Relaxed structures: amorphous SiO2/HfO2 with an oxide layer of 50% Ga and 50% Te

Each slab has the added oxide between SiO2 below and HfO2 above. Learned potentials melted, quenched and relaxed it. DFT then relaxed only its middle, for up to 12 steps.

A slab (Ga4Hf24O110Si24Te4), relaxed in r2SCAN:
166
Lattice="10.5 0 0 0 10.5 0 0 0 29" pbc="T T F"
O 1.71 0.561 5.095
O 2.025 3.406 5.222
O 8.828 3.955 5.533
O 2.77 6.049 5.485
O 9.518 6.581 5.474
O 4.935 7.755 5.598
O 2.35 8.626 5.603
O 10.242 9.147 5.569
Si 1.447 2 5.816
O 10.325 1.927 5.938
Si 1.227 9.735 5.938
O 7.623 1.511 6.043
Si 3.375 7.465 6.053
O 7.717 8.217 6.149
Si 2.111 4.739 6.198
Si 8.882 2.516 6.31
Si 9.522 5.212 6.317
Si 9.323 7.994 6.257
Si 6.15 8.318 6.569
O 0.576 4.932 6.697
O 5.924 9.937 6.662
Si 6.875 0.625 7.209
O 2.175 1.933 7.273
O 3.033 4.495 7.494
O 1.116 10.161 7.528
O 8.635 5.38 7.685
O 3.365 7.484 7.678
O 9.944 7.774 7.763
O 8.842 2.826 7.908
O 5.944 7.46 7.949
O 8.086 10.448 8.055
O 5.98 1.523 8.202
Si 1.67 0.915 8.425
Si 8.258 4.146 8.66
Si 4.543 7.228 8.768
O 6.67 3.954 8.883
Si 3.414 4.427 9.046
O 2.913 0.316 9.284
O 4.274 3.1 9.305
Si 9.577 7.974 9.314
Si 5.811 2.66 9.365
O 4.294 5.748 9.401
O 0.855 1.834 9.453
Si 8.57 0.124 9.65
O 8.018 7.633 9.724
O 9.817 9.561 9.705
O 4.301 8.28 9.932
O 2.109 4.187 10.004
O 8.953 4.173 10.115
O 10.406 7.029 10.349
O 8.881 1.545 10.36
Si 1.512 2.803 10.61
O 7.41 9.965 10.578
Si 2.997 0.403 10.888
O 6.201 2.271 10.894
Si 7.564 8.436 11.079
Si 9.197 2.945 11.172
O 2.701 1.939 11.347
Si 4.654 8.676 11.439
O 4.45 10.321 11.4
O 0.277 3.027 11.6
O 1.889 9.958 11.569
O 6.126 8.088 11.721
Si 10.113 7.18 11.952
O 8.766 8.112 12.144
O 8.412 3.227 12.538
O 3.568 8.14 12.51
O 0.951 7.786 12.568
Te 5.615 1.769 12.777
Si 2.099 8.865 12.751
O 9.925 5.851 12.885
O 7.108 0.64 12.982
O 6.882 6.04 13.703
O 6.058 3.303 13.84
Hf 7.863 4.353 14.077
O 2.01 9.562 14.175
O 6.005 8.667 14.393
O 1.634 5.485 14.528
Si 0.052 5.859 14.454
Ga 6.847 10.294 14.635
O 5.572 1.07 14.946
O 9.556 4.756 15.119
Te 6.02 6.962 15.122
O 10.35 7.344 15.088
O 3.296 2.634 15.163
Ga 2.654 4.438 15.591
O 8.12 9.894 15.839
Te 1.906 1.506 15.877
O 7.09 4.039 16.027
Ga 9.1 8.267 15.987
O 3.323 0.141 16.056
Hf 5.434 2.684 16.113
O 7.678 6.924 16.067
Te 2.568 8.883 16.055
O 4.348 4.746 16.213
O 0.872 9.555 16.563
O 1.397 3.621 16.694
O 6.453 1.471 17.505
Hf 7.737 5.19 17.667
O 9.091 8.716 17.736
O 1.85 1.26 17.767
O 4.199 2.725 17.79
O 9.576 6.2 17.793
O 5.922 6.329 17.823
O 9.568 0.756 18.036
O 2.424 5.767 18.048
O 2.98 8.63 17.987
O 6 9.113 18.017
Hf 7.649 10.23 18.072
Hf 0.527 4.807 18.158
O 9.127 3.75 18.289
Hf 4.428 4.965 18.314
Ga 0.639 10.251 18.34
O 6.348 4.038 18.691
Hf 5.757 2.23 19.327
Hf 9.609 2.171 19.42
Hf 2.661 2.277 19.419
Hf 2.333 7.378 19.359
Hf 9.431 7.6 19.383
Hf 6.147 7.69 19.357
O 0.699 8.712 19.381
O 0.875 3.413 19.499
O 7.736 6.292 19.698
O 7.651 1.253 19.788
O 4.263 6.603 19.799
O 7.814 8.915 19.779
O 0.799 0.937 19.925
O 4.19 1 19.9
O 4.004 3.754 19.909
O 0.63 6.201 19.852
O 2.455 2.191 21.523
O 5.955 2.198 21.528
O 9.449 2.195 21.517
O 2.463 7.439 21.518
O 5.97 7.446 21.522
O 9.454 7.441 21.513
O 2.46 4.912 21.719
O 5.959 4.919 21.725
O 9.459 4.913 21.715
O 2.462 10.164 21.71
O 5.96 10.168 21.718
O 9.456 10.167 21.707
Hf 0.708 0.779 21.996
Hf 4.21 0.782 22.009
Hf 7.708 0.786 22.002
Hf 0.709 6.026 22
Hf 4.21 6.03 22.007
Hf 7.712 6.034 22.004
Hf 2.456 3.441 23.11
Hf 5.957 3.448 23.115
Hf 9.455 3.442 23.107
Hf 2.461 8.693 23.101
Hf 5.965 8.696 23.107
Hf 9.46 8.695 23.097
O 0.7 2.145 23.471
O 4.203 2.148 23.484
O 7.708 2.153 23.48
O 0.707 4.589 23.534
O 4.204 4.591 23.539
O 7.709 4.596 23.535
O 0.709 7.398 23.466
O 4.215 7.399 23.477
O 7.72 7.402 23.479
O 0.711 9.839 23.521
O 4.21 9.839 23.531
O 7.713 9.846 23.529

A slab (Ga4Hf24O110Si24Te4), relaxed in r2SCAN:
166
Lattice="10.5 0 0 0 10.5 0 0 0 30" pbc="T T F"
O 8.546 9.016 5.459
O 9.991 1.163 5.656
O 8.214 6.169 5.688
O 1.482 3.083 6.084
O 9.409 3.753 6.101
Si 7.879 7.685 6.222
Si 9.007 10.452 6.21
O 6.736 4.058 6.284
O 7.59 0.715 6.427
Si 10.462 2.546 6.445
O 2.165 5.665 6.367
O 6.249 7.796 6.377
Si 8.198 4.75 6.531
O 4.088 3.887 6.705
O 3.49 7.952 6.671
Si 2.477 4.132 6.852
O 5.176 10.099 6.893
Si 4.969 8.501 7.115
Si 5.566 3.624 7.333
Si 2.273 7.023 7.266
O 0.841 7.789 7.315
Si 6.334 0.602 7.445
O 9.816 9.944 7.535
O 5.664 2.043 7.645
O 8.616 7.689 7.66
O 10.492 2.224 8.027
Si 10.016 8.405 8.036
O 8.33 4.993 8.148
O 2.137 4.033 8.437
O 5.89 4.426 8.732
O 4.992 8.235 8.704
O 6.987 0.029 8.81
O 2.608 6.528 8.791
Si 7.31 4.896 9.412
O 10.463 8.021 9.542
Si 0.067 1.754 9.627
Si 5.841 9.448 9.553
Si 1.414 7.218 9.785
O 4.583 10.458 9.774
O 0.941 0.373 9.919
Si 1.632 4.346 9.95
O 6.764 6.22 10.217
O 0.839 5.765 10.298
O 0.732 3.062 10.351
O 2.249 8.475 10.401
O 9.18 1.482 10.467
O 4.027 2.387 10.518
O 8.26 4.214 10.541
O 6.544 8.945 10.879
Si 4.261 0.874 11.049
Si 1.691 9.905 11.012
O 2.773 4.521 11.1
Si 4.017 3.612 11.548
O 5.341 4.481 11.537
O 2.875 0.29 11.667
Si 6.086 5.92 11.663
O 5.416 0.915 12.135
Si 8.947 1.437 12.104
Si 8.404 4.37 12.159
O 5.014 7.007 12.174
O 0.909 9.32 12.313
Ga 6.49 9.971 12.378
O 8.254 2.841 12.631
O 7.329 5.491 12.669
O 8.085 0.239 12.759
O 10.405 1.305 12.789
O 9.832 4.939 12.781
O 3.817 3.068 13.076
Si 4.694 7.813 13.575
O 3.069 8.215 13.63
Te 0.898 5.372 13.697
Si 1.469 8.636 13.671
O 5.678 9.062 13.737
O 0.589 7.249 13.827
O 1.448 3.022 14.206
Si 3.032 2.764 14.427
Hf 0.531 1.254 14.629
O 5.171 6.699 14.673
O 0.989 9.702 14.835
O 2.945 1.275 15.1
O 9.115 1.908 15.166
O 3.621 3.823 15.531
O 0.361 5.046 15.453
Te 7.712 0.79 15.599
Ga 4.333 5.555 15.698
O 8.799 9.773 15.724
O 2.883 6.62 16.137
O 9.99 7.507 16.521
O 4.244 9.225 16.552
Ga 3.653 0.446 16.651
O 0.521 1.123 16.71
Te 8.004 7.423 16.87
O 5.006 1.697 17.026
Hf 10.429 9.553 17.032
O 5.168 4.893 17.206
Hf 0.071 5.59 17.329
O 8.528 5.627 17.267
O 1.775 8.954 17.327
Ga 4.127 3.283 17.362
O 7.672 0.928 17.531
Te 3.25 7.862 17.507
O 2.686 0.748 18.259
O 2.516 3.495 18.28
O 10.367 3.764 18.302
O 1.504 6.65 18.345
O 8.723 8.593 18.261
Hf 0.898 1.929 18.538
O 6.833 6.982 18.562
O 10.477 0.03 18.832
Hf 6.315 1.617 18.88
O 7.499 3.503 18.866
Hf 6.15 5.093 19.029
O 4.986 3.124 19.25
O 5.086 0.204 19.587
O 9.876 5.939 19.716
Hf 9.09 3.866 19.955
Hf 3.254 0.131 20.109
O 4.557 5.466 20.061
Hf 8.33 7.364 20.081
O 10.011 2.056 20.156
Hf 3.282 3.969 20.166
Hf 1.052 7.186 20.196
Hf 9.035 0.022 20.262
O 10.039 8.525 20.448
O 7.492 1.452 20.513
O 2.279 8.864 20.518
O 2.343 1.935 20.561
O 7.517 5.434 20.621
O 1.906 5.354 20.7
O 7.529 9.092 20.678
O 3.478 0.149 22.275
O 8.73 0.152 22.284
O 3.477 3.654 22.277
O 8.727 3.655 22.284
O 3.479 7.152 22.276
O 8.73 7.151 22.283
O 0.95 0.157 22.475
O 6.202 0.159 22.475
O 0.949 3.656 22.472
O 6.201 3.658 22.475
O 0.951 7.156 22.474
O 6.203 7.158 22.477
Hf 2.064 1.907 22.76
Hf 7.316 1.907 22.767
Hf 2.065 5.406 22.76
Hf 7.317 5.407 22.769
Hf 2.067 8.906 22.761
Hf 7.318 8.907 22.768
Hf 4.729 0.155 23.861
Hf 9.982 0.156 23.867
Hf 4.73 3.656 23.861
Hf 9.982 3.656 23.866
Hf 4.73 7.156 23.862
Hf 9.982 7.155 23.866
O 3.435 1.904 24.231
O 8.686 1.908 24.24
O 3.437 5.408 24.232
O 8.687 5.408 24.242
O 3.436 8.904 24.233
O 8.688 8.903 24.241
O 0.628 1.907 24.288
O 5.876 1.907 24.288
O 0.63 5.405 24.287
O 5.877 5.406 24.289
O 0.628 8.907 24.287
O 5.876 8.909 24.288

A slab (Ga4Hf24O110Si24Te4), relaxed in r2SCAN:
166
Lattice="10.5 0 0 0 10.5 0 0 0 29" pbc="T T F"
O 1.194 2.421 5.024
O 9.444 0.815 5.383
O 3.773 2.955 5.449
O 1.853 4.984 5.406
O 1.628 7.661 5.501
Si 2.246 3.444 5.741
O 3.962 6.274 5.728
O 5.391 8.342 5.657
O 7.312 9.922 5.682
O 5.031 0.62 5.798
Si 0.433 1.247 5.845
O 1.341 10.381 5.802
O 9.752 8.802 5.972
Si 2.404 6.354 6.096
O 6.418 5.698 6.229
Si 0.856 8.887 6.24
Si 8.786 10.09 6.235
Si 5.823 9.786 6.271
Si 4.861 2.137 6.356
O 6.269 3.005 6.368
Si 5.295 6.881 6.371
Si 6.443 4.4 7.221
O 0.125 1.775 7.349
O 2.088 3.343 7.34
O 2.34 6.485 7.725
O 1.108 8.76 7.837
O 4.353 1.982 7.907
O 5.719 9.681 7.9
O 8.699 10.322 7.85
O 5.27 7.155 7.973
O 5.158 4.375 8.216
Si 0.986 2.712 8.329
O 7.704 4.504 8.252
Si 1.553 7.498 8.739
Si 5.941 8.342 8.829
Si 4.591 3.087 9.047
O 0.121 3.906 8.976
O 7.548 8.321 9.112
Si 8.336 9.755 9.29
O 0.356 6.627 9.371
O 1.439 1.741 9.534
O 3.26 3.675 9.731
Si 7.776 4.403 9.921
O 2.545 8.085 9.855
Si 0.117 5.158 10.004
O 9.762 9.566 10.016
O 7.376 0.315 10.063
O 5.472 2.306 10.177
O 5.274 8.553 10.288
O 7.944 2.858 10.41
O 9.075 5.189 10.509
O 6.41 5.006 10.608
Si 6.874 1.687 10.762
O 2.716 0.059 11.021
Si 1.673 1.312 11.065
O 1.334 4.908 11.085
Si 2.713 4.035 11.201
Si 2.469 8.962 11.203
Si 10.211 9.705 11.56
O 0.306 0.741 11.766
O 2.284 2.599 11.883
O 3.936 4.85 11.899
Si 5.154 8.345 11.892
O 1.009 8.757 11.86
Si 5.539 5.278 11.968
O 3.565 8.396 12.234
O 6.728 1.385 12.346
O 5.66 6.871 12.275
O 8.977 9.222 12.399
O 5.854 9.465 12.802
O 6.161 4.541 13.235
Si 6.437 0.313 13.549
Ga 8.57 8.627 14.043
O 8.732 4.016 14.229
O 8.221 6.874 14.422
O 7.727 10.281 14.388
O 0.064 8.031 14.48
O 5.475 0.987 14.666
Hf 7.117 5.177 14.846
Te 1.748 8.771 14.964
Te 10.145 3.452 15.262
O 5.346 6.014 15.575
O 0.274 5.175 15.651
Te 3.646 5.256 15.704
O 3.918 3.405 15.964
O 1.151 10.179 15.978
O 6.712 3.543 16.087
Hf 9.76 6.886 16.14
O 8.774 8.757 16.136
O 1.901 7.317 16.202
Hf 5.33 2.033 16.362
Te 9.108 0.082 16.485
O 8.049 5.902 16.772
O 9.265 3.114 16.873
O 7.415 0.223 17.338
O 3.382 5.595 17.539
O 4.05 1.13 17.708
O 10.464 7.549 17.913
Hf 7.559 3.839 18.027
O 9.989 10.338 18.142
O 6.25 2.267 18.227
O 5.925 5.138 18.259
Hf 1.939 6.91 18.324
O 5.577 8.464 18.286
Ga 2.503 0.257 18.411
O 1.301 1.696 18.358
O 1.006 4.943 18.432
Hf 6.904 6.935 18.419
O 2.587 8.869 18.48
Ga 1.893 3.365 18.829
O 8.174 8.349 19.141
Ga 7.364 10.044 19.069
O 8.316 5.555 19.224
O 8.949 3.108 19.399
O 3.564 3.403 19.484
Hf 4.893 1.733 19.7
Hf 10.061 8.787 19.715
Hf 10.112 1.458 19.794
Hf 4.707 5.124 19.835
O 3.396 6.802 19.818
Hf 4.336 8.718 19.807
Hf 10.036 4.972 19.872
O 3.525 0.149 19.995
O 8.72 0.079 20.223
O 0.575 6.923 20.222
O 5.975 10.409 20.19
O 5.985 6.815 20.275
O 0.814 10.308 20.306
O 0.773 3.291 20.366
O 5.936 3.471 20.375
O 4.832 1.638 21.933
O 10.082 1.639 21.932
O 4.831 5.141 21.932
O 10.081 5.141 21.93
O 4.831 8.639 21.931
O 10.081 8.642 21.93
O 2.11 1.632 22.128
O 7.36 1.634 22.129
O 2.11 5.131 22.127
O 7.36 5.131 22.13
O 2.11 8.632 22.127
O 7.359 8.632 22.127
Hf 0.997 3.382 22.416
Hf 6.247 3.384 22.417
Hf 0.997 6.882 22.414
Hf 6.247 6.882 22.416
Hf 0.996 10.382 22.416
Hf 6.246 10.382 22.415
Hf 3.582 1.631 23.518
Hf 8.833 1.633 23.517
Hf 3.582 5.132 23.517
Hf 8.833 5.132 23.516
Hf 3.583 8.631 23.516
Hf 8.833 8.632 23.516
O 2.437 3.381 23.942
O 4.877 3.386 23.889
O 7.687 3.382 23.944
O 10.128 3.388 23.886
O 2.437 6.881 23.94
O 4.878 6.887 23.889
O 7.688 6.882 23.941
O 10.128 6.887 23.887
O 2.438 10.381 23.942
O 4.878 10.384 23.888
O 7.688 10.382 23.94
O 10.128 10.387 23.889

A slab (Ga4Hf24O110Si24Te4), relaxed in r2SCAN:
166
Lattice="10.5 0 0 0 10.5 0 0 0 29" pbc="T T F"
O 4.05 3.231 5.051
O 6.595 4.036 5.123
O 1.349 4.02 5.303
O 7.47 6.649 5.314
O 6.12 1.372 5.46
O 3.249 5.728 5.533
O 5.039 7.69 5.468
Si 5.555 2.891 5.635
O 9.084 4.483 5.722
O 6.96 9.418 5.67
Si 2.902 4.169 5.783
Si 7.578 5.099 5.887
Si 6.583 7.89 5.95
O 8.576 0.774 6.142
Si 0.034 3.964 6.287
Si 3.808 7.034 6.297
Si 7.029 0.372 6.396
O 2.605 8.134 6.407
O 0.534 10.145 6.639
O 0.008 2.388 6.675
Si 9.966 0.881 6.952
O 5.448 2.96 7.242
Si 1.488 8.949 7.293
O 2.979 3.756 7.374
O 6.995 5.216 7.423
O 0.316 5.029 7.479
O 6.71 7.757 7.574
O 4.504 6.445 7.671
O 0.514 7.755 7.849
O 6.599 0.377 8.021
Si 6.077 6.374 8.141
Si 4.164 3.02 8.198
O 2.411 9.719 8.379
O 9.461 0.794 8.481
Si 0.559 6.25 8.49
O 3.743 1.508 8.607
O 1.261 1.557 9.13
Si 2.556 0.612 9.174
O 9.681 6.145 9.396
Si 6.701 0.693 9.617
O 4.499 3.814 9.573
O 1.745 5.996 9.603
O 6.205 6.328 9.724
Si 10.318 1.22 9.781
O 6.606 2.305 9.813
O 8.005 0.193 10.401
O 5.575 0.08 10.643
O 9.807 2.516 10.586
O 9.017 8.335 10.569
O 2.756 0.248 10.706
Si 5.546 3.196 10.66
Si 9.379 6.808 10.838
O 10.449 10.471 10.807
Si 1.507 5.703 11.212
Si 6.54 5.92 11.246
Si 9.032 9.782 11.234
O 3.451 8.285 11.384
O 1.06 4.187 11.532
O 6.287 4.358 11.46
O 8.089 6.189 11.594
O 0.264 6.652 11.701
O 4.8 2.282 11.762
Si 3.011 9.737 11.886
Si 10.463 3.074 11.963
Si 5.359 0.795 12.128
O 2.865 5.932 12.097
O 5.481 6.715 12.189
Si 3.938 7.115 12.401
O 0.896 1.864 12.62
O 8.768 9.729 12.807
O 4.157 10.425 12.793
O 1.678 9.659 12.862
O 9.341 3.498 12.983
O 6.562 0.89 13.172
O 3.811 7.706 13.927
Te 1.457 0.683 13.972
Hf 7.866 10.46 14.41
O 10.295 0.315 14.711
Ga 8.779 3.44 14.71
O 6.255 9.122 14.718
O 7.266 4.385 14.962
O 4.099 2.923 15.143
Te 1.749 3.801 15.245
O 8.217 1.768 15.446
Te 4.646 8.594 15.437
O 3.774 10.281 15.365
Ga 5.677 3.778 15.531
O 10.392 3.789 15.605
O 8.404 9.655 16.228
O 2.118 5.294 16.296
O 2.019 2.296 16.451
Ga 10.129 10.223 16.544
Hf 4.115 1.366 16.559
O 5.308 5.254 16.662
O 1.111 9.18 16.684
O 5.886 2.358 16.803
Ga 7.641 2.066 17.257
Te 6.746 5.793 17.743
O 5.345 10.391 17.654
O 0.062 0.946 17.904
O 8.288 3.594 18.015
O 5.888 7.517 17.982
O 3.231 7.397 18.132
O 8.434 7.741 18.119
O 2.953 0.597 18.206
O 7.979 0.604 18.328
O 3.267 3.717 18.271
Hf 2.154 5.545 18.307
Hf 7.106 9.282 18.325
Hf 1.775 8.854 18.47
Hf 1.644 2.258 18.625
O 0.695 4.189 18.673
O 0.785 7.002 18.803
O 5.722 5.413 19.375
O 5.522 2.056 19.578
Hf 4.487 0.353 19.652
Hf 9.51 0.573 19.722
Hf 9.407 3.795 19.67
Hf 4.521 7.452 19.687
Hf 9.545 7.553 19.693
O 0.261 9.343 19.668
Hf 4.521 3.696 19.81
O 5.681 9.171 19.889
O 0.296 2.142 20.077
O 3.214 5.681 20.145
O 8.695 5.678 20.122
O 3.145 9.103 20.121
O 3.034 2.148 20.246
O 8.283 9.249 20.161
O 8.319 2.195 20.305
O 9.529 0.422 21.846
O 9.527 3.919 21.848
O 4.276 7.416 21.847
O 9.525 7.417 21.841
O 4.281 0.421 21.853
O 4.278 3.918 21.853
O 1.751 0.421 22.047
O 6.998 0.417 22.043
O 1.748 3.919 22.047
O 6.997 3.916 22.046
O 1.744 7.419 22.036
O 6.996 7.418 22.036
Hf 2.865 2.17 22.337
Hf 8.113 2.167 22.33
Hf 2.862 5.67 22.331
Hf 8.112 5.668 22.325
Hf 2.862 9.168 22.328
Hf 8.112 9.167 22.323
Hf 0.275 0.417 23.434
Hf 5.526 0.415 23.438
Hf 0.273 3.918 23.436
Hf 5.525 3.917 23.439
Hf 0.273 7.418 23.428
Hf 5.525 7.415 23.431
O 4.227 2.171 23.817
O 9.476 2.17 23.808
O 4.226 5.671 23.808
O 9.474 5.673 23.804
O 4.228 9.166 23.803
O 9.477 9.169 23.798
O 1.419 2.169 23.861
O 6.67 2.165 23.857
O 1.417 5.671 23.855
O 6.67 5.669 23.853
O 1.419 9.165 23.853
O 6.671 9.164 23.853

A slab (Ga4Hf24O110Si24Te4), relaxed in r2SCAN:
166
Lattice="10.5 0 0 0 10.5 0 0 0 29" pbc="T T F"
O 5.556 5.339 5.133
O 2.915 6.08 5.16
O 3.831 10.454 5.173
O 4.749 7.971 5.254
O 6.627 9.704 5.277
O 1.243 9.675 5.408
Si 4.431 6.442 5.639
O 7.293 3.114 5.686
O 9.223 9.119 5.676
Si 5.069 9.499 5.713
O 1.045 4.351 5.794
O 0.517 7.113 5.793
Si 2.395 0.167 5.971
O 1.891 1.73 6.026
Si 1.555 5.878 6.05
O 9.864 2.401 6.097
Si 6.113 4.17 6.132
Si 0.204 8.68 6.184
Si 7.862 9.688 6.354
Si 0.844 2.901 6.53
O 4.822 3.277 6.604
Si 8.362 2.306 6.663
O 8.015 0.734 6.842
O 4.457 6.346 7.253
O 5.171 9.845 7.312
O 6.718 4.893 7.471
O 2.683 10.059 7.458
O 1.917 5.953 7.631
O 7.599 8.615 7.569
O 0.293 8.938 7.791
O 8.348 3.036 8.134
O 0.941 3.118 8.144
Si 4.509 2.993 8.184
Si 3.371 5.82 8.316
Si 4.021 10.445 8.293
O 3.85 1.557 8.383
Si 7.117 3.914 8.714
O 3.652 4.265 8.733
O 0.552 0.635 9.127
O 5.869 2.973 9.084
Si 7.547 8.842 9.189
Si 10.478 9.623 9.22
Si 0.874 2.172 9.462
O 8.888 9.693 9.458
O 3.43 6.679 9.65
O 7.385 7.354 9.793
O 3.947 9.875 9.797
O 7.689 4.783 9.958
O 6.43 9.733 9.952
O 2.365 2.26 10.117
O 0.485 8.759 10.506
O 10.421 2.73 10.647
Si 7.943 6.182 10.754
Si 5.117 9.52 10.89
O 9.465 6.644 11.084
Si 3.994 6.72 11.155
O 4.975 7.97 11.324
O 4.83 5.345 11.459
Te 2.918 3.271 11.599
Si 10.065 8.054 11.675
O 4.387 2.222 11.812
O 2.741 6.837 12.116
Si 0.065 2.208 12.201
O 7.207 6.042 12.202
O 8.838 8.992 12.215
O 10.145 0.666 12.293
O 5.08 10.347 12.277
O 7.554 0.948 12.466
O 1.705 2.22 12.624
Si 5.916 5.177 12.705
Ga 6.035 1.871 12.754
Si 8.774 0.002 12.905
O 6.289 3.676 13.042
O 0.468 7.686 12.961
O 9.909 3.205 13.229
Si 1.78 6.811 13.414
O 1.405 5.285 13.717
O 5.14 5.941 13.944
Te 3.922 10.41 14.148
O 5.217 1.318 14.397
Ga 0.642 3.785 14.476
O 8.939 10.361 14.507
O 2.466 7.612 14.634
O 4.975 8.941 14.787
Te 9.12 6.255 14.933
O 1.796 2.774 15.384
Te 5.342 7.146 15.492
O 9.765 4.376 15.567
O 8.203 7.883 15.669
O 3.55 0.575 15.991
O 0.061 6.827 15.994
O 7.716 5.476 16.083
O 6.896 2.919 16.29
O 0.88 9.499 16.334
Hf 9.44 9.754 16.309
Hf 5.091 2.217 16.429
O 3.892 6.465 16.499
Hf 1.921 7.495 16.601
Hf 8.588 3.601 17.064
Ga 1.957 2.976 17.159
Ga 2.341 10.372 17.241
O 3.774 3.551 17.265
O 9.415 1.001 17.361
Hf 7.685 6.874 17.621
O 6.04 8.03 17.621
O 2.936 8.767 17.74
O 5.527 1.106 17.883
O 0.314 3.525 17.887
O 9.152 8.378 17.861
O 1.896 6.089 18.06
O 1.713 1.323 18.167
O 5.99 5.242 18.281
O 8.609 5.094 18.45
Hf 3.85 5.382 18.567
O 7.903 2.656 19.021
Hf 10.368 1.588 19.088
Hf 0.724 4.977 19.53
Hf 6.4 1.213 19.637
O 2.595 4.312 19.61
Hf 5.753 8.473 19.591
O 7.447 9.885 19.615
O 7.482 7.2 19.675
Hf 7 4.494 19.771
Hf 9.103 8.546 19.807
O 4.61 6.777 19.979
O 10.114 10.309 20.029
O 5.53 3.17 20.078
O 10.216 6.767 20.11
O 4.961 10.243 20.135
O 10.252 3.274 20.203
O 1.004 1.48 21.769
O 6.254 1.48 21.767
O 1.005 4.98 21.771
O 6.255 4.982 21.769
O 1.008 8.475 21.774
O 6.256 8.478 21.77
O 3.728 1.488 21.963
O 8.977 1.479 21.961
O 3.726 4.991 21.965
O 8.978 4.983 21.965
O 3.728 8.485 21.965
O 8.979 8.479 21.965
Hf 4.843 3.239 22.251
Hf 10.093 3.231 22.252
Hf 4.845 6.737 22.253
Hf 10.097 6.731 22.257
Hf 4.843 10.236 22.251
Hf 10.093 10.231 22.252
Hf 2.257 1.486 23.353
Hf 7.505 1.479 23.352
Hf 2.257 4.987 23.357
Hf 7.508 4.981 23.354
Hf 2.26 8.484 23.358
Hf 7.509 8.479 23.354
O 0.961 3.236 23.727
O 6.211 3.235 23.725
O 0.966 6.731 23.732
O 6.216 6.732 23.727
O 0.962 10.236 23.727
O 6.21 10.234 23.726
O 3.404 3.238 23.777
O 8.653 3.228 23.775
O 3.409 6.739 23.784
O 8.658 6.732 23.782
O 3.403 10.238 23.776
O 8.653 10.23 23.776
